Relaxed structures: I4/mmm HfH2(101) on P63/mmc PtSb(10-10)

12 cells of HfH2(101) on 5 of PtSb(10-10), with [10-1] along [0001]; the film is strained by +0.5% and +0.0% in the plane and −0.1% along its normal. The learned potential PET-MAD placed the film on the substrate, for up to three pairs of terminations. DFT then relaxed up to 6 Å on each side of the interface, with the rest of the substrate held and the rest of the film rigid, and the same atoms of each slab alone.

The interface (96 H, 48 Hf, 40 Pt and 40 Sb atoms), relaxed in r2SCAN+rVV10:
224
Lattice="0 5.5203 0 -20.7998 0 0 0 0 38.4" pbc="T T F"
Sb -16.64 1.378 7.152
Sb -12.48 1.378 7.152
Sb -8.32 1.378 7.152
Sb -4.16 1.378 7.152
Sb 0 1.378 7.152
Pt -18.726 0.005 8.367
Pt -14.566 0.005 8.367
Pt -10.406 0.005 8.367
Pt -6.246 0.005 8.367
Pt -2.086 0.005 8.367
Pt -18.721 2.747 8.365
Pt -14.562 2.747 8.365
Pt -10.402 2.747 8.365
Pt -6.242 2.747 8.365
Pt -2.082 2.747 8.365
Sb -16.641 4.137 9.408
Sb -12.481 4.137 9.408
Sb -8.321 4.137 9.408
Sb -4.161 4.137 9.408
Sb -0.002 4.137 9.408
Sb -18.72 1.378 10.692
Sb -14.56 1.378 10.692
Sb -10.4 1.378 10.692
Sb -6.24 1.378 10.692
Sb -2.08 1.378 10.692
Pt -16.64 2.765 11.856
Pt -12.48 2.765 11.856
Pt -8.32 2.765 11.856
Pt -4.16 2.765 11.856
Pt 0 2.765 11.856
Pt -16.641 5.516 11.852
Pt -12.481 5.516 11.852
Pt -8.321 5.516 11.852
Pt -4.161 5.516 11.852
Pt -0.001 5.516 11.852
Sb -18.72 4.14 13.041
Sb -14.56 4.14 13.041
Sb -10.4 4.14 13.041
Sb -6.24 4.14 13.041
Sb -2.08 4.14 13.041
Sb -16.64 1.38 14.242
Sb -12.48 1.38 14.242
Sb -8.32 1.38 14.242
Sb -4.16 1.38 14.242
Sb 0 1.38 14.242
Pt -10.444 0.077 15.363
Pt -6.162 0.072 15.405
Pt -18.711 2.655 15.351
Pt -1.94 5.428 15.402
Pt -14.709 5.461 15.403
Pt -14.414 2.729 15.5
Pt -2.21 2.687 15.526
Pt -10.389 2.826 15.484
Pt -6.292 2.829 15.482
Pt -18.734 5.42 15.498
Sb -8.333 4.316 16.55
Sb -20.796 3.957 16.633
Sb -16.651 3.978 16.63
Sb -4.168 4.21 16.648
Sb -12.475 4.272 16.63
Sb -14.623 1.245 17.727
Sb -2.034 1.158 17.756
Sb -6.114 1.605 17.898
Sb -18.738 0.947 17.969
Sb -10.509 1.747 17.975
Pt -8.337 0.38 18.655
Pt -16.62 2.478 18.825
Pt -0.051 2.458 18.817
Pt -12.582 0.159 18.93
Pt -4.086 0.059 18.983
Sb -2.171 3.737 19.925
Sb -14.511 3.846 19.916
Sb -18.742 3.399 20.023
Sb -6.461 4.589 19.969
Sb -10.302 4.755 20.027
Pt -20.302 0.098 20.179
Pt -17.264 0.132 20.195
Pt -4.757 2.586 20.151
Pt -11.962 2.669 20.199
Pt -8.56 2.656 20.206
H -1.529 1.03 21.694
H -15.257 1.058 21.707
H -8.406 0.691 21.893
H -4.86 0.801 21.946
H -11.949 0.818 21.951
Hf -6.663 1.65 22.044
H -18.793 1.108 22.114
H -20.533 3.796 22.072
H -17.043 3.802 22.076
Hf -10.155 1.668 22.168
Hf -20.556 1.897 22.202
Hf -17.034 1.909 22.241
H -3.125 3.764 22.248
Hf -13.571 1.882 22.348
Hf -3.218 1.853 22.331
H -13.664 3.785 22.287
H -6.638 3.528 22.367
H -10.166 3.559 22.425
Hf -4.893 4.476 22.425
Hf -8.394 4.375 22.459
Hf -11.899 4.503 22.484
Hf -18.791 4.741 22.475
Hf -15.385 4.75 22.45
Hf -1.402 4.731 22.454
H -8.383 2.461 23.121
H -4.961 2.565 23.145
H -1.453 2.739 23.111
H -15.334 2.759 23.117
H -6.664 5.388 23.127
H -13.595 5.518 23.149
H -3.205 5.49 23.132
H -20.516 0.075 23.182
H -17.074 0.076 23.191
H -11.838 2.584 23.18
H -18.795 2.798 23.152
H -10.123 5.386 23.171
H -10.129 1.676 24.404
H -6.656 1.668 24.38
H -3.199 1.731 24.442
H -20.514 1.793 24.415
H -17.078 1.798 24.426
H -13.596 1.745 24.454
H -8.395 4.399 24.482
H -4.941 4.445 24.466
H -18.798 4.546 24.523
H -15.323 4.513 24.503
H -11.849 4.452 24.504
H -1.47 4.501 24.501
Hf -8.387 2.503 25.122
Hf -4.938 2.551 25.139
Hf -1.463 2.604 25.143
Hf -6.669 5.319 25.15
Hf -18.798 2.644 25.155
Hf -15.331 2.618 25.152
Hf -11.855 2.558 25.162
Hf -10.112 5.321 25.173
Hf -20.534 5.423 25.173
Hf -17.061 5.425 25.177
Hf -13.585 5.384 25.196
Hf -3.212 5.371 25.184
H -11.838 0.636 25.84
H -8.387 0.6 25.835
H -4.95 0.633 25.831
H -18.798 0.704 25.837
H -15.315 0.686 25.844
H -1.484 0.677 25.842
H -13.582 3.421 25.833
H -10.106 3.372 25.826
H -6.674 3.372 25.823
H -3.211 3.411 25.828
H -20.541 3.453 25.828
H -17.056 3.456 25.831
H -18.792 2.331 27.195
H -15.325 2.331 27.195
H -11.858 2.331 27.195
H -8.392 2.331 27.195
H -4.925 2.331 27.195
H -1.459 2.331 27.195
H -20.525 5.091 27.195
H -17.058 5.091 27.195
H -13.592 5.091 27.195
H -10.125 5.091 27.195
H -6.659 5.091 27.195
H -3.192 5.091 27.195
Hf -18.793 0.411 27.858
Hf -15.326 0.411 27.858
Hf -11.859 0.411 27.858
Hf -8.393 0.411 27.858
Hf -4.926 0.411 27.858
Hf -1.46 0.411 27.858
Hf -20.526 3.171 27.858
Hf -17.059 3.171 27.858
Hf -13.593 3.171 27.858
Hf -10.126 3.171 27.858
Hf -6.66 3.171 27.858
Hf -3.193 3.171 27.858
H -20.521 1.249 28.59
H -17.054 1.249 28.59
H -13.588 1.249 28.59
H -10.121 1.249 28.59
H -6.654 1.249 28.59
H -3.188 1.249 28.59
H -18.788 4.009 28.59
H -15.321 4.009 28.59
H -11.854 4.009 28.59
H -8.388 4.009 28.59
H -4.921 4.009 28.59
H -1.454 4.009 28.59
H -18.789 0.165 29.928
H -15.322 0.165 29.928
H -11.856 0.165 29.928
H -8.389 0.165 29.928
H -4.923 0.165 29.928
H -1.456 0.165 29.928
H -20.522 2.925 29.928
H -17.056 2.925 29.928
H -13.589 2.925 29.928
H -10.123 2.925 29.928
H -6.656 2.925 29.928
H -3.189 2.925 29.928
Hf -20.52 0.982 30.606
Hf -17.053 0.982 30.606
Hf -13.587 0.982 30.606
Hf -10.12 0.982 30.606
Hf -6.653 0.982 30.606
Hf -3.187 0.982 30.606
Hf -18.787 3.743 30.606
Hf -15.32 3.743 30.606
Hf -11.853 3.743 30.606
Hf -8.387 3.743 30.606
Hf -4.92 3.743 30.606
Hf -1.454 3.743 30.606
H -18.785 1.855 31.415
H -15.318 1.855 31.415
H -11.852 1.855 31.415
H -8.385 1.855 31.415
H -4.918 1.855 31.415
H -1.452 1.855 31.415
H -20.518 4.616 31.415
H -17.052 4.616 31.415
H -13.585 4.616 31.415
H -10.118 4.616 31.415
H -6.652 4.616 31.415
H -3.185 4.616 31.415

The strained slab of I4/mmm HfH2(101) alone (96 H and 48 Hf atoms), relaxed in r2SCAN+rVV10:
144
Lattice="0 5.5203 0 -20.7998 0 0 0 0 23.04" pbc="T T F"
H -18.829 1.225 6.638
H -15.363 1.224 6.638
H -11.896 1.224 6.638
H -8.429 1.226 6.638
H -4.963 1.226 6.639
H -1.496 1.226 6.638
H -20.562 3.986 6.638
H -17.096 3.985 6.638
H -13.629 3.984 6.638
H -10.163 3.985 6.638
H -6.696 3.986 6.638
H -3.229 3.986 6.639
Hf -20.562 2.118 7.491
Hf -17.095 2.117 7.49
Hf -13.629 2.117 7.49
Hf -10.163 2.118 7.49
Hf -6.696 2.119 7.491
Hf -3.229 2.119 7.491
Hf -18.829 4.878 7.49
Hf -15.362 4.877 7.49
Hf -11.896 4.877 7.49
Hf -8.43 4.878 7.491
Hf -4.963 4.879 7.491
Hf -1.496 4.879 7.491
H -20.561 0.175 8.103
H -17.095 0.174 8.103
H -13.629 0.174 8.103
H -10.163 0.175 8.103
H -6.696 0.176 8.103
H -3.229 0.176 8.103
H -18.828 2.935 8.103
H -15.362 2.934 8.103
H -11.896 2.935 8.103
H -8.43 2.935 8.103
H -4.962 2.936 8.103
H -1.495 2.936 8.103
H -20.558 1.836 9.457
H -17.092 1.836 9.456
H -13.626 1.836 9.456
H -10.159 1.836 9.456
H -6.692 1.837 9.457
H -3.226 1.837 9.457
H -18.825 4.596 9.456
H -15.359 4.596 9.456
H -11.892 4.596 9.456
H -8.426 4.597 9.457
H -4.959 4.597 9.457
H -1.492 4.597 9.457
Hf -18.824 2.647 10.175
Hf -15.358 2.647 10.175
Hf -11.891 2.647 10.175
Hf -8.425 2.647 10.175
Hf -4.958 2.647 10.175
Hf -1.491 2.647 10.175
Hf -20.558 5.407 10.175
Hf -17.091 5.408 10.175
Hf -13.624 5.407 10.175
Hf -10.158 5.408 10.175
Hf -6.691 5.407 10.175
Hf -3.224 5.408 10.175
H -18.824 0.716 10.842
H -15.357 0.716 10.842
H -11.891 0.716 10.842
H -8.424 0.716 10.842
H -4.958 0.716 10.842
H -1.491 0.716 10.842
H -20.557 3.476 10.842
H -17.09 3.476 10.842
H -13.624 3.476 10.842
H -10.158 3.476 10.842
H -6.691 3.476 10.842
H -3.224 3.476 10.842
H -18.818 2.345 12.195
H -15.351 2.345 12.195
H -11.885 2.345 12.195
H -8.418 2.345 12.195
H -4.952 2.345 12.195
H -1.485 2.345 12.195
H -20.551 5.105 12.195
H -17.085 5.105 12.195
H -13.618 5.105 12.195
H -10.152 5.105 12.195
H -6.685 5.105 12.195
H -3.218 5.105 12.195
Hf -18.819 0.425 12.858
Hf -15.352 0.425 12.858
Hf -11.886 0.425 12.858
Hf -8.419 0.425 12.858
Hf -4.952 0.425 12.858
Hf -1.486 0.425 12.858
Hf -20.552 3.185 12.858
Hf -17.086 3.185 12.858
Hf -13.619 3.185 12.858
Hf -10.152 3.185 12.858
Hf -6.686 3.185 12.858
Hf -3.219 3.185 12.858
H -20.547 1.263 13.59
H -17.081 1.263 13.59
H -13.614 1.263 13.59
H -10.147 1.263 13.59
H -6.681 1.263 13.59
H -3.214 1.263 13.59
H -18.814 4.023 13.59
H -15.347 4.023 13.59
H -11.881 4.023 13.59
H -8.414 4.023 13.59
H -4.947 4.023 13.59
H -1.481 4.023 13.59
H -18.815 0.179 14.928
H -15.349 0.179 14.928
H -11.882 0.179 14.928
H -8.415 0.179 14.928
H -4.949 0.179 14.928
H -1.482 0.179 14.928
H -20.549 2.939 14.928
H -17.082 2.939 14.928
H -13.615 2.939 14.928
H -10.149 2.939 14.928
H -6.682 2.939 14.928
H -3.216 2.939 14.928
Hf -20.546 0.997 15.606
Hf -17.08 0.997 15.606
Hf -13.613 0.997 15.606
Hf -10.146 0.997 15.606
Hf -6.68 0.997 15.606
Hf -3.213 0.997 15.606
Hf -18.813 3.757 15.606
Hf -15.346 3.757 15.606
Hf -11.88 3.757 15.606
Hf -8.413 3.757 15.606
Hf -4.946 3.757 15.606
Hf -1.48 3.757 15.606
H -18.811 1.87 16.415
H -15.345 1.87 16.415
H -11.878 1.87 16.415
H -8.411 1.87 16.415
H -4.945 1.87 16.415
H -1.478 1.87 16.415
H -20.544 4.63 16.415
H -17.078 4.63 16.415
H -13.611 4.63 16.415
H -10.145 4.63 16.415
H -6.678 4.63 16.415
H -3.211 4.63 16.415
